Relaxed structures: I4/mmm In(110) on P63/mmc ZrNi3(10-10)

8 cells of In(110) on 4 of ZrNi3(10-10), with [1-1-1] along [1-213]; the film is strained by +2.8% and −1.4% in the plane and −1.2% along its normal. The learned potential PET-MAD placed the film on the substrate, for up to three pairs of terminations. DFT then relaxed up to 6 Å on each side of the interface, with the rest of the substrate held and the rest of the film rigid, and the same atoms of each slab alone.

The interface (In40Ni72Zr24), relaxed in r2SCAN+rVV10:
136
Lattice="4.2634 5.2483 0 -8.5268 10.4966 0 0 0 38.4" pbc="T T F"
Ni -3.198 4.02 7.554
Ni 1.065 4.02 7.554
Ni -3.197 6.475 7.553
Ni 1.067 6.475 7.553
Ni -7.462 9.268 7.554
Ni -3.198 9.268 7.554
Ni -7.46 11.723 7.553
Ni -3.197 11.723 7.553
Ni -1.067 5.249 8.162
Ni 3.196 5.249 8.162
Ni -5.33 10.497 8.162
Ni -1.067 10.497 8.162
Zr -1.065 2.625 8.258
Zr -5.328 7.873 8.258
Zr -1.065 7.873 8.258
Zr -5.328 13.121 8.258
Zr -3.198 5.248 9.751
Zr 1.065 5.248 9.751
Zr -7.462 10.497 9.751
Zr -3.198 10.497 9.751
Ni 1.066 2.625 9.883
Ni -3.197 7.873 9.883
Ni 1.066 7.873 9.883
Ni -3.197 13.121 9.883
Ni -1.066 1.412 10.585
Ni -1.066 3.836 10.584
Ni -5.33 6.66 10.585
Ni -1.066 6.66 10.585
Ni -5.33 9.085 10.584
Ni -1.066 9.085 10.584
Ni -5.33 11.909 10.585
Ni -5.33 14.333 10.584
Ni 1.066 1.403 11.996
Ni 1.065 3.847 11.997
Ni -3.197 6.651 11.996
Ni 1.066 6.651 11.996
Ni -3.198 9.096 11.997
Ni 1.065 9.096 11.997
Ni -3.197 11.899 11.996
Ni -3.198 14.344 11.997
Ni -1.066 2.624 12.7
Ni -5.329 7.872 12.7
Ni -1.066 7.872 12.7
Ni -5.329 13.121 12.7
Zr -1.066 5.248 12.801
Zr 3.198 5.248 12.801
Zr -5.329 10.497 12.801
Zr -1.066 10.497 12.801
Zr 1.066 2.624 14.316
Zr -3.198 7.872 14.316
Zr 1.066 7.872 14.316
Zr -3.198 13.121 14.316
Ni -3.198 5.248 14.417
Ni 1.066 5.248 14.417
Ni -7.461 10.497 14.417
Ni -3.198 10.497 14.417
Ni -1.065 4.035 15.119
Ni 3.197 4.035 15.119
Ni -1.066 6.463 15.12
Ni 3.197 6.462 15.119
Ni -5.328 9.284 15.119
Ni -1.066 9.282 15.12
Ni -5.329 11.711 15.119
Ni -1.066 11.709 15.119
Ni -3.197 4.052 16.549
Ni -3.197 6.446 16.55
Ni -7.459 9.301 16.547
Ni -7.461 11.694 16.549
Ni -3.197 11.693 16.549
Ni 1.065 4.051 16.55
Ni 1.066 6.445 16.55
Ni -3.195 9.299 16.55
Zr -1.066 2.624 17.312
Ni -1.066 5.248 17.269
Ni 3.199 5.248 17.268
Zr -5.328 7.873 17.309
Zr -1.065 7.871 17.318
Ni -5.327 10.497 17.271
Ni -1.065 10.496 17.27
Zr -5.33 13.124 17.312
Ni -3.193 7.869 18.748
Ni 1.063 7.87 18.743
Ni -3.198 13.123 18.737
Ni 1.068 2.626 18.752
Zr -3.198 5.245 18.958
Zr 1.065 5.246 18.956
Zr -7.46 10.496 18.954
Zr -3.194 10.495 18.957
Ni -1.063 1.397 19.674
Ni -1.068 3.843 19.678
Ni -1.064 6.647 19.689
Ni -5.329 6.65 19.672
Ni -5.329 9.093 19.681
Ni -1.063 9.096 19.694
Ni -5.332 11.897 19.677
Ni -5.329 14.342 19.682
In 1.044 2.556 21.229
In -3.213 7.871 21.228
In 1.084 7.89 21.218
In -3.164 13.135 21.21
In -1.05 5.226 21.825
In 3.088 5.252 21.82
In -5.21 10.497 21.814
In -1.088 10.545 21.826
In -1.111 7.994 23.583
In -5.086 13.211 23.613
In -5.449 7.995 23.78
In -7.464 10.771 23.803
In -3.163 5.588 23.913
In 0.403 3.808 23.966
In 1.884 6.929 24.008
In -3.182 10.547 24.086
In 0.234 1.774 26.301
In -2.43 3.742 26.301
In 2.366 4.398 26.301
In -0.299 6.366 26.301
In -2.963 8.334 26.301
In -5.628 10.302 26.301
In -0.832 10.958 26.301
In -3.496 12.926 26.301
In -0.033 4.064 28.601
In -2.698 6.032 28.601
In 2.098 6.688 28.601
In -5.362 8 28.601
In -0.566 8.656 28.601
In -8.027 9.968 28.601
In -3.231 10.625 28.601
In -5.896 12.593 28.601
In 0.233 1.771 30.927
In -2.432 3.739 30.927
In 2.364 4.395 30.927
In -0.3 6.363 30.927
In -2.965 8.331 30.927
In -5.63 10.3 30.927
In -0.833 10.956 30.927
In -3.498 12.924 30.927

The strained slab of I4/mmm In(110) alone (In40), relaxed in r2SCAN+rVV10:
40
Lattice="4.2634 5.2483 0 -8.5268 10.4966 0 0 0 22.4" pbc="T T F"
In 0.245 1.785 6.49
In -2.42 3.753 6.49
In 2.377 4.409 6.49
In -0.288 6.377 6.49
In -2.953 8.345 6.49
In -5.617 10.313 6.49
In -0.821 10.97 6.49
In -3.486 12.938 6.49
In -0.021 4.081 8.829
In -2.685 6.049 8.829
In 2.111 6.705 8.829
In -5.35 8.017 8.829
In -0.554 8.673 8.829
In -8.014 9.985 8.829
In -3.218 10.641 8.829
In -5.883 12.609 8.829
In 0.248 1.783 11.2
In -2.416 3.751 11.2
In 2.38 4.408 11.2
In -0.284 6.376 11.2
In -2.949 8.344 11.2
In -5.614 10.312 11.2
In -0.817 10.968 11.2
In -3.482 12.936 11.2
In -0.019 4.074 13.5
In -2.684 6.042 13.5
In 2.113 6.698 13.5
In -5.348 8.01 13.5
In -0.552 8.666 13.5
In -8.013 9.978 13.5
In -3.216 10.634 13.5
In -5.881 12.602 13.5
In 0.247 1.781 15.825
In -2.418 3.749 15.825
In 2.379 4.405 15.825
In -0.286 6.373 15.825
In -2.951 8.341 15.825
In -5.615 10.309 15.825
In -0.819 10.965 15.825
In -3.484 12.933 15.825

The interface (In40Ni72Zr24), relaxed in r2SCAN+rVV10:
136
Lattice="4.2634 5.2483 0 -8.5268 10.4966 0 0 0 38.4" pbc="T T F"
Zr 1.069 2.626 7.512
Zr -3.194 7.874 7.512
Zr 1.069 7.874 7.512
Zr -3.194 13.122 7.512
Ni -3.198 5.248 7.676
Ni 1.066 5.249 7.676
Ni -7.461 10.497 7.676
Ni -3.198 10.497 7.676
Ni -1.065 4.05 8.228
Ni 3.198 4.05 8.228
Ni -1.063 6.449 8.227
Ni 3.2 6.449 8.227
Ni -5.329 9.299 8.228
Ni -1.065 9.299 8.228
Ni -5.327 11.697 8.227
Ni -1.063 11.697 8.227
Ni -3.196 3.999 9.696
Ni 1.068 3.999 9.696
Ni -3.195 6.501 9.696
Ni 1.068 6.501 9.696
Ni -7.459 9.248 9.696
Ni -3.196 9.248 9.696
Ni -7.458 11.749 9.696
Ni -3.195 11.749 9.696
Zr -1.064 2.626 10.426
Ni -1.065 5.25 10.4
Ni 3.198 5.25 10.4
Zr -5.328 7.874 10.426
Zr -1.064 7.874 10.426
Ni -5.329 10.498 10.4
Ni -1.065 10.498 10.4
Zr -5.328 13.122 10.426
Zr -3.197 5.248 12.006
Zr 1.066 5.248 12.006
Zr -7.46 10.497 12.006
Zr -3.197 10.497 12.006
Ni 1.066 2.625 12.083
Ni -3.197 7.873 12.083
Ni 1.066 7.873 12.083
Ni -3.197 13.122 12.083
Ni -1.066 1.4 12.789
Ni -1.066 3.848 12.789
Ni -5.329 6.648 12.789
Ni -1.066 6.648 12.789
Ni -5.329 9.097 12.789
Ni -1.066 9.097 12.789
Ni -5.329 11.896 12.789
Ni -5.329 14.345 12.789
Ni 1.066 1.4 14.202
Ni 1.066 3.848 14.202
Ni -3.198 6.648 14.202
Ni 1.066 6.648 14.202
Ni -3.198 9.097 14.202
Ni 1.066 9.097 14.202
Ni -3.198 11.896 14.202
Ni -3.198 14.345 14.202
Ni -1.066 2.619 14.901
Ni -5.339 7.874 14.909
Ni -1.066 7.874 14.901
Ni -5.317 13.117 14.909
Zr -1.063 5.245 14.977
Zr 3.202 5.244 14.999
Zr -5.332 10.497 15.012
Zr -1.068 10.496 14.995
Zr 1.075 2.592 16.525
Zr -3.204 7.875 16.519
Zr 1.065 7.86 16.547
Ni -3.198 5.218 16.578
Ni 1.068 5.257 16.588
Ni -7.459 10.458 16.637
Ni -3.197 10.526 16.612
Zr -3.194 13.114 16.599
Ni -1.071 3.993 17.282
Ni 3.206 3.997 17.335
Ni -1.06 6.485 17.286
Ni 3.192 6.471 17.331
Ni -5.334 9.287 17.386
Ni -1.054 9.274 17.353
Ni -5.326 11.705 17.399
Ni -1.067 11.703 17.359
Ni 1.054 4.049 18.635
Ni -3.164 6.387 18.652
Ni -3.168 9.342 18.661
Ni -7.486 11.643 18.721
Ni -3.197 3.982 18.775
Ni 1.063 6.497 18.794
Ni -7.467 9.231 18.864
Ni -3.192 11.753 18.858
Ni -1 5.235 19.32
Ni 3.122 5.23 19.398
Zr -1.015 2.655 19.547
Zr -5.143 7.842 19.497
Zr -1.147 7.84 19.523
Ni -1.009 10.501 19.522
Ni -5.336 10.491 19.578
Zr -5.488 13.108 19.56
In -2.847 5.399 21.034
In 1.054 4.765 21.077
In -3.078 9.813 21.102
In -7.979 11.084 21.215
In -3.108 13.477 21.423
In 0.966 7.626 21.669
In -5.291 11.318 22.253
In -1.031 11.559 22.299
In -0.75 3.101 22.867
In -1.747 7.585 22.973
In 3.071 3.835 23.329
In -4.315 8.945 23.832
In -3.571 4.499 23.909
In 0.42 5.633 24.124
In -7.703 11.462 24.258
In -3.074 12.245 24.354
In 0.432 3.412 26.333
In -2.233 5.38 26.333
In 2.563 6.036 26.333
In -4.898 7.348 26.333
In -0.101 8.005 26.333
In -7.562 9.317 26.333
In -2.766 9.973 26.333
In -5.431 11.941 26.333
In 0.697 1.11 28.633
In -1.967 3.079 28.633
In 2.829 3.735 28.633
In 0.164 5.703 28.633
In -2.5 7.671 28.633
In -5.165 9.639 28.633
In -0.369 10.295 28.633
In -3.033 12.263 28.633
In 0.43 3.41 30.959
In -2.235 5.378 30.959
In 2.562 6.034 30.959
In -4.899 7.346 30.959
In -0.103 8.002 30.959
In -7.564 9.314 30.959
In -2.768 9.97 30.959
In -5.432 11.938 30.959
